Relaxed surfaces of ScV3O9 (C2/c)

Miller indices refer to the conventional cell with roughly a = 14.4 Å, b = 7.2 Å, c = 10.3 Å, beta = 125.9°. A slab's termination, or an adsorbate's site, needn't be the most stable one. Unless it was free, the lattice is the bulk crystal's, which may come from another functional.

A (101) slab (54 O, 6 Sc and 18 V atoms), relaxed in r2SCAN with the first 36 atoms held:
78
Lattice="7.1353 0 0 0 22.0739 0 0 0 23.0498" pbc="T T F"
O 3.348 3.116 10.122
O 0.22 14.153 10.122
O 0.723 4.505 10.165
O 3.568 6.665 10.167
O 6.413 8.826 10.17
O 3.787 10.215 10.213
O 2.845 15.542 10.165
O 0 17.702 10.167
O 4.29 19.863 10.17
O 6.915 21.252 10.213
O 0.915 1.577 10.777
O 2.652 12.614 10.777
V 0.73 0.011 11.283
V 2.837 11.048 11.283
Sc 1.784 3.333 11.525
V 0.227 8.851 11.525
O 1.259 10.276 11.455
Sc 1.784 14.37 11.525
V 3.341 19.888 11.525
O 2.309 21.313 11.455
O 1.259 7.426 11.595
O 2.309 18.463 11.595
V 2.837 6.654 11.767
V 0.73 17.691 11.767
O 2.652 5.088 12.273
O 0.915 16.125 12.273
O 3.787 7.487 12.837
O 6.915 18.524 12.837
O 0 0 12.882
O 2.845 2.16 12.885
O 0.22 3.55 12.928
O 6.413 8.877 12.88
O 3.568 11.037 12.882
O 0.723 13.197 12.885
O 3.348 14.587 12.928
O 4.29 19.914 12.88
O 3.553 2.79 7.455
O 3.45 6.062 7.471
O 2.891 15.258 7.495
O 0.144 17.074 7.479
O 4.622 8.423 7.986
O 6.096 19.434 7.982
V 4.337 6.805 8.53
V 6.344 17.808 8.512
O 4.799 16.964 8.626
V 4.171 2.352 8.845
O 5.883 5.946 8.824
V 3.784 15.505 8.775
O 4.432 0.611 8.867
Sc 5.299 9.97 8.987
O 4.866 14.026 9.014
Sc 5.403 20.996 8.965
O 5.856 3.141 9.055
O 6.29 11.685 9.159
V 6.255 4.574 9.846
V 6.023 13.205 9.938
O 5.474 4.795 11.435
O 5.474 12.907 11.615
V 6.023 4.498 13.112
V 6.255 13.128 13.203
O 6.29 6.017 13.891
O 4.866 3.676 14.036
O 5.856 14.561 13.995
Sc 5.299 7.732 14.063
Sc 5.403 18.78 14.085
O 5.883 11.756 14.225
V 4.171 15.35 14.204
O 4.432 17.091 14.183
V 3.784 2.197 14.275
O 4.799 0.738 14.424
V 4.337 10.897 14.52
V 6.344 21.969 14.538
O 4.622 9.279 15.064
O 6.096 20.342 15.068
O 0.144 0.628 15.57
O 2.891 2.444 15.555
O 3.45 11.64 15.578
O 3.553 14.912 15.595

A (101) slab with OH added as an adsorbate (1 H, 55 O, 6 Sc and 18 V atoms, net moment 1 μB), relaxed in r2SCAN with the first 45 atoms held:
80
Lattice="7.1353 0 0 0 22.0739 0 0 0 23.0498" pbc="T T F"
O 3.553 2.79 6.205
O 3.45 6.062 6.221
O 2.891 15.258 6.245
O 0.144 17.074 6.229
O 4.622 8.423 6.736
O 6.096 19.434 6.732
V 4.337 6.805 7.28
V 6.344 17.808 7.262
O 4.799 16.964 7.376
V 3.784 15.505 7.525
O 4.432 0.611 7.617
V 4.171 2.352 7.595
O 5.883 5.946 7.574
Sc 5.299 9.97 7.737
Sc 5.403 20.996 7.715
O 5.856 3.141 7.805
O 4.866 14.026 7.764
O 6.29 11.685 7.909
V 6.255 4.574 8.596
V 6.023 13.205 8.688
O 3.348 3.116 8.872
O 0.723 4.505 8.915
O 3.568 6.665 8.917
O 6.413 8.826 8.92
O 0.22 14.153 8.872
O 2.845 15.542 8.915
O 0 17.702 8.917
O 4.29 19.863 8.92
O 3.787 10.215 8.963
O 6.915 21.252 8.963
O 0.915 1.577 9.527
O 2.652 12.614 9.527
V 0.73 0.011 10.033
V 2.837 11.048 10.033
O 1.259 10.276 10.205
O 2.309 21.313 10.205
Sc 1.784 3.333 10.275
O 1.259 7.426 10.345
V 0.227 8.851 10.275
Sc 1.784 14.37 10.275
O 2.309 18.463 10.345
V 3.341 19.888 10.275
O 5.474 12.907 10.365
V 2.837 6.654 10.517
V 0.73 17.691 10.517
O 5.436 4.729 10.143
O 2.624 5.113 11.032
O 0.828 16.127 10.993
O 3.776 7.497 11.612
O 6.436 8.868 11.629
O 3.526 10.967 11.609
O 6.949 18.554 11.634
O 4.275 19.958 11.643
O 7.102 22.02 11.575
O 2.814 2.24 11.658
O 0.265 3.61 11.693
O 0.749 13.18 11.678
O 3.156 14.903 11.711
V 6.058 4.558 11.821
V 6.263 13.175 11.936
O 6.423 6.087 12.383
O 5.798 14.683 12.58
O 4.877 3.804 12.84
V 4.177 15.485 12.948
Sc 5.445 18.886 12.856
V 3.824 2.34 13.019
Sc 5.209 7.669 13.011
O 5.817 11.911 13.008
O 4.448 17.207 13.049
O 4.858 0.891 13.14
V 4.274 10.978 13.264
V 6.365 22.062 13.26
O 4.632 9.433 13.814
O 6.082 20.461 13.843
O 0.229 0.717 14.232
O 2.944 2.518 14.324
O 3.317 11.694 14.291
O 3.625 14.953 14.345
O 4.653 6.594 14.499
H 4.402 5.78 14.939

A (101) slab (54 O, 6 Sc and 18 V atoms), relaxed in r2SCAN with the first 45 atoms held:
78
Lattice="7.1353 0 0 0 22.0739 0 0 0 23.0498" pbc="T T F"
O 3.553 2.79 6.205
O 3.45 6.062 6.221
O 2.891 15.258 6.245
O 0.144 17.074 6.229
O 4.622 8.423 6.736
O 6.096 19.434 6.732
V 4.337 6.805 7.28
V 6.344 17.808 7.262
O 4.799 16.964 7.376
V 3.784 15.505 7.525
O 4.432 0.611 7.617
V 4.171 2.352 7.595
O 5.883 5.946 7.574
Sc 5.299 9.97 7.737
Sc 5.403 20.996 7.715
O 5.856 3.141 7.805
O 4.866 14.026 7.764
O 6.29 11.685 7.909
V 6.255 4.574 8.596
V 6.023 13.205 8.688
O 3.348 3.116 8.872
O 0.723 4.505 8.915
O 3.568 6.665 8.917
O 6.413 8.826 8.92
O 0.22 14.153 8.872
O 2.845 15.542 8.915
O 0 17.702 8.917
O 4.29 19.863 8.92
O 3.787 10.215 8.963
O 6.915 21.252 8.963
O 0.915 1.577 9.527
O 2.652 12.614 9.527
V 0.73 0.011 10.033
V 2.837 11.048 10.033
O 1.259 10.276 10.205
O 2.309 21.313 10.205
Sc 1.784 3.333 10.275
O 1.259 7.426 10.345
V 0.227 8.851 10.275
Sc 1.784 14.37 10.275
O 2.309 18.463 10.345
V 3.341 19.888 10.275
O 5.474 12.907 10.365
V 2.837 6.654 10.517
V 0.73 17.691 10.517
O 5.48 4.823 10.183
O 0.83 16.123 10.992
O 2.66 5.138 11.068
O 3.733 7.567 11.618
O 6.426 8.932 11.645
O 3.513 10.913 11.62
O 6.944 18.546 11.633
O 4.277 19.944 11.642
O 7.094 22.014 11.571
O 2.653 2.216 11.702
O 0.299 3.816 11.741
O 0.721 13.132 11.674
O 3.143 14.817 11.71
V 5.995 4.574 11.881
V 6.243 13.14 11.95
O 5.795 14.631 12.6
O 4.889 3.588 12.718
O 6.13 6.076 12.713
Sc 5.242 7.835 12.82
Sc 5.421 18.83 12.845
O 4.689 0.68 13.012
V 3.738 2.188 12.998
O 5.764 11.841 13.017
V 4.138 15.435 12.951
O 4.422 17.164 13.011
V 6.272 22.003 13.221
V 4.24 10.935 13.289
O 6.089 20.404 13.837
O 4.574 9.354 13.88
O 0.013 0.775 14.22
O 3.276 11.669 14.285
O 2.985 2.416 14.366
O 3.625 14.924 14.357

A (101) slab (54 O, 6 Sc and 18 V atoms), relaxed in HSE06+D4 with the first 45 atoms held:
78
Lattice="7.1353 0 0 0 22.0739 0 0 0 23.0498" pbc="T T F"
O 3.553 2.79 6.205
O 3.45 6.062 6.221
O 2.891 15.258 6.245
O 0.144 17.074 6.229
O 4.622 8.423 6.736
O 6.096 19.434 6.732
V 4.337 6.805 7.28
V 6.344 17.808 7.262
O 4.799 16.964 7.376
V 3.784 15.505 7.525
O 4.432 0.611 7.617
V 4.171 2.352 7.595
O 5.883 5.946 7.574
Sc 5.299 9.97 7.737
Sc 5.403 20.996 7.715
O 5.856 3.141 7.805
O 4.866 14.026 7.764
O 6.29 11.685 7.909
V 6.255 4.574 8.596
V 6.023 13.205 8.688
O 3.348 3.116 8.872
O 0.723 4.505 8.915
O 3.568 6.665 8.917
O 6.413 8.826 8.92
O 0.22 14.153 8.872
O 2.845 15.542 8.915
O 0 17.702 8.917
O 4.29 19.863 8.92
O 3.787 10.215 8.963
O 6.915 21.252 8.963
O 0.915 1.577 9.527
O 2.652 12.614 9.527
V 0.73 0.011 10.033
V 2.837 11.048 10.033
O 1.259 10.276 10.205
O 2.309 21.313 10.205
Sc 1.784 3.333 10.275
O 1.259 7.426 10.345
V 0.227 8.851 10.275
Sc 1.784 14.37 10.275
O 2.309 18.463 10.345
V 3.341 19.888 10.275
O 5.474 12.907 10.365
V 2.837 6.654 10.517
V 0.73 17.691 10.517
O 5.503 4.811 10.178
O 0.833 16.139 10.978
O 2.657 5.153 11.054
O 3.729 7.551 11.61
O 6.433 8.919 11.626
O 3.506 10.916 11.604
O 6.947 18.529 11.626
O 4.268 19.931 11.625
O 7.104 22.015 11.557
O 2.667 2.232 11.701
O 0.304 3.837 11.739
O 0.698 13.149 11.668
O 3.132 14.832 11.707
V 6.005 4.57 11.869
V 6.235 13.138 11.937
O 5.768 14.606 12.585
O 4.914 3.575 12.682
O 6.111 6.065 12.692
Sc 5.24 7.826 12.793
Sc 5.419 18.818 12.818
V 4.127 15.438 12.932
O 4.711 0.688 12.968
V 3.759 2.187 12.969
O 5.755 11.833 12.983
O 4.439 17.151 12.986
V 6.271 21.994 13.195
V 4.245 10.928 13.262
O 4.578 9.352 13.834
O 6.074 20.403 13.791
O 7.134 0.745 14.195
O 3.031 2.409 14.331
O 3.298 11.651 14.255
O 3.613 14.944 14.326
